Relaxed point defects in Be3Ti4Co (R-3m)

Each is one defect in a periodic cell, named by the atoms that it adds and removes. Nearby atoms may have rearranged, and its site needn't be the most stable one. Unless it was free, the lattice is the bulk crystal's, which may come from another functional.

One Ti vacancy (Be24Co8Ti31, net moment 1.3 μB), relaxed in r2SCAN:
63
Lattice="2.0929 -6.012 6.8354 6.2788 -1.1923 -6.8265 2.0929 8.3966 6.8175" pbc="T T T"
Be 6.265 -1.176 -6.691
Be 6.274 -1.202 -4.386
Co 6.275 1.314 -3.433
Ti 6.279 -3.293 -2.507
Ti 4.472 -0.145 -2.514
Ti 4.218 -2.397 -0.739
Ti 6.247 1.205 -0.726
Be 6.31 -3.632 -0.012
Be 4.119 -0.015 -0.017
Be 6.241 3.63 0.048
Ti 6.283 -1.183 0.755
Ti 8.373 -4.848 0.901
Ti 2.008 -1.189 0.883
Ti 4.126 2.402 0.863
Ti 8.375 2.478 0.862
Ti 6.343 6.015 0.865
Be 6.371 -6.059 1.816
Be 4.149 -2.381 1.781
Be 8.379 -2.405 1.81
Be 1.992 1.146 1.816
Be 6.28 1.207 1.789
Be 4.208 4.851 1.753
Be 8.36 4.876 1.832
Ti 6.274 -3.574 2.524
Ti 4.183 0.009 2.517
Ti 8.351 0.028 2.548
Ti 2.1 3.616 2.558
Ti 6.232 3.582 2.576
Co 2.154 -1.247 3.407
Co 6.275 -1.187 3.442
Co 6.215 5.949 3.403
Co 4.332 -4.851 3.489
Co 4.037 2.331 3.512
Co 8.358 2.494 3.457
Ti 4.179 -2.403 4.338
Ti 1.81 1.046 4.326
Ti 6.248 1.208 4.343
Ti 4.17 4.79 4.336
Ti 8.383 -2.414 4.355
Be 4.09 0.055 5.049
Be 6.269 -3.698 5.056
Be 2.009 -3.537 5.136
Be 8.336 -0.01 5.122
Be 2.097 3.464 5.097
Be 6.358 3.66 5.093
Be 4.307 7.246 5.098
Ti 4.185 -4.803 6.02
Ti 6.238 -1.237 6.022
Ti 4.216 2.409 6.037
Ti 8.361 2.411 6.008
Ti 2.12 5.984 5.996
Ti 2.064 -1.175 6.082
Be 2.118 1.272 6.821
Be 4.123 -2.407 6.864
Be 6.316 1.147 6.876
Be 4.239 4.806 6.883
Ti 4.184 0.003 7.655
Ti 6.315 3.564 7.702
Be 4.176 2.379 8.617
Ti 6.288 1.208 9.405
Ti 4.211 4.77 9.417
Co 4.172 0.035 10.191
Ti 4.196 2.394 11.203

One Co vacancy (Be24Co7Ti32, net moment 0.4 μB), relaxed in r2SCAN:
63
Lattice="2.0929 -6.012 6.8354 6.2788 -1.1923 -6.8265 2.0929 8.3966 6.8175" pbc="T T T"
Ti 6.287 -1.2 -4.295
Co 6.314 1.173 -3.367
Ti 6.287 -3.601 -2.527
Ti 4.178 -0.003 -2.545
Be 6.274 -1.183 -1.743
Ti 4.212 -2.403 -0.826
Ti 6.308 1.182 -0.817
Be 6.268 -3.606 0.036
Be 4.192 0.018 -0.005
Be 6.273 3.584 0
Ti 8.378 -4.823 0.849
Ti 2.096 -1.18 0.818
Ti 4.157 2.42 0.813
Ti 8.401 2.4 0.808
Ti 6.252 6.005 0.821
Ti 6.271 -1.191 0.896
Be 4.142 -2.427 1.711
Be 8.421 -2.397 1.706
Be 6.275 1.268 1.699
Be 4.19 4.785 1.739
Be 8.368 4.8 1.74
Be 6.279 -5.978 1.753
Be 2.141 1.178 1.782
Ti 2.076 3.609 2.523
Ti 6.287 3.605 2.54
Ti 6.288 -3.512 2.55
Ti 4.281 -0.043 2.555
Ti 8.271 -0.043 2.566
Co 4.158 -4.818 3.449
Co 2.14 -1.204 3.416
Co 4.151 2.429 3.363
Co 8.399 2.408 3.382
Co 6.279 5.999 3.407
Ti 4.287 -2.367 4.265
Ti 8.277 -2.367 4.276
Ti 6.269 1.102 4.281
Ti 2.11 1.186 4.3
Ti 4.178 4.803 4.291
Be 2.045 3.617 5.041
Be 6.282 -3.678 5.132
Be 2.146 -3.584 5.065
Be 4.137 -0.013 5.125
Be 8.416 0.017 5.12
Be 6.278 3.569 5.078
Be 4.189 7.199 5.073
Ti 6.287 -1.219 5.934
Ti 4.157 -4.81 6.023
Ti 2.057 -1.221 6.01
Ti 4.18 2.413 5.982
Ti 8.385 2.42 5.987
Ti 2.09 5.975 6.004
Be 4.166 -2.384 6.804
Be 6.29 1.196 6.795
Be 10.437 1.167 6.82
Be 4.213 4.82 6.828
Be 2.113 1.166 6.854
Ti 4.222 0.003 7.648
Ti 6.266 3.566 7.661
Be 4.133 2.366 8.592
Ti 6.27 1.191 9.358
Ti 4.187 4.8 9.357
Co 4.139 -0.014 10.241
Ti 4.184 2.379 11.118

One Be vacancy (Be23Co8Ti32, net moment 0.8 μB), relaxed in r2SCAN:
63
Lattice="2.0929 -6.012 6.8354 6.2788 -1.1923 -6.8265 2.0929 8.3966 6.8175" pbc="T T T"
Be 6.271 -1.191 -6.814
Ti 6.279 -1.188 -4.27
Co 6.273 1.295 -3.496
Ti 6.28 -3.483 -2.493
Ti 4.291 -0.063 -2.501
Ti 4.225 -2.381 -0.812
Ti 6.274 1.149 -0.833
Be 6.288 -3.631 0.003
Be 4.163 0.008 0.011
Be 6.278 3.583 0.001
Ti 6.283 -1.206 0.743
Ti 8.379 -4.806 0.817
Ti 2.076 -1.205 0.814
Ti 4.181 2.415 0.81
Ti 8.372 2.416 0.819
Ti 6.289 5.995 0.807
Be 6.281 1.192 1.731
Be 6.285 -5.995 1.77
Be 4.167 -2.376 1.764
Be 8.372 -2.421 1.768
Be 2.098 1.198 1.765
Be 4.202 4.824 1.766
Be 8.37 4.795 1.776
Ti 6.271 -3.583 2.522
Ti 4.193 0.01 2.52
Ti 8.36 -0.001 2.53
Ti 2.099 3.603 2.531
Ti 6.268 3.588 2.534
Co 4.258 -4.831 3.45
Co 2.176 -1.245 3.354
Co 6.257 -1.195 3.428
Co 4.12 2.369 3.437
Co 8.375 2.435 3.434
Co 6.199 5.953 3.352
Ti 4.182 -2.414 4.322
Ti 8.374 -2.41 4.322
Ti 1.992 1.124 4.328
Ti 6.272 1.197 4.305
Ti 4.185 4.79 4.314
Be 2.058 -3.593 5.086
Be 6.275 -3.64 5.065
Be 4.162 0.007 5.057
Be 8.37 -0.002 5.077
Be 2.098 3.554 5.074
Be 6.311 3.616 5.075
Be 4.217 7.21 5.056
Ti 4.189 -4.816 6.011
Ti 2.058 -1.183 6.013
Ti 6.27 -1.212 6.009
Ti 4.197 2.39 6.003
Ti 8.363 2.392 6.004
Ti 2.101 5.989 5.998
Be 4.164 -2.407 6.834
Be 2.117 1.22 6.836
Be 6.284 1.187 6.837
Be 4.204 4.797 6.829
Ti 4.186 -0.018 7.643
Ti 6.278 3.602 7.65
Be 4.175 2.376 8.574
Ti 6.286 1.209 9.354
Ti 4.196 4.782 9.36
Co 4.207 0.004 10.232
Ti 4.194 2.389 11.138
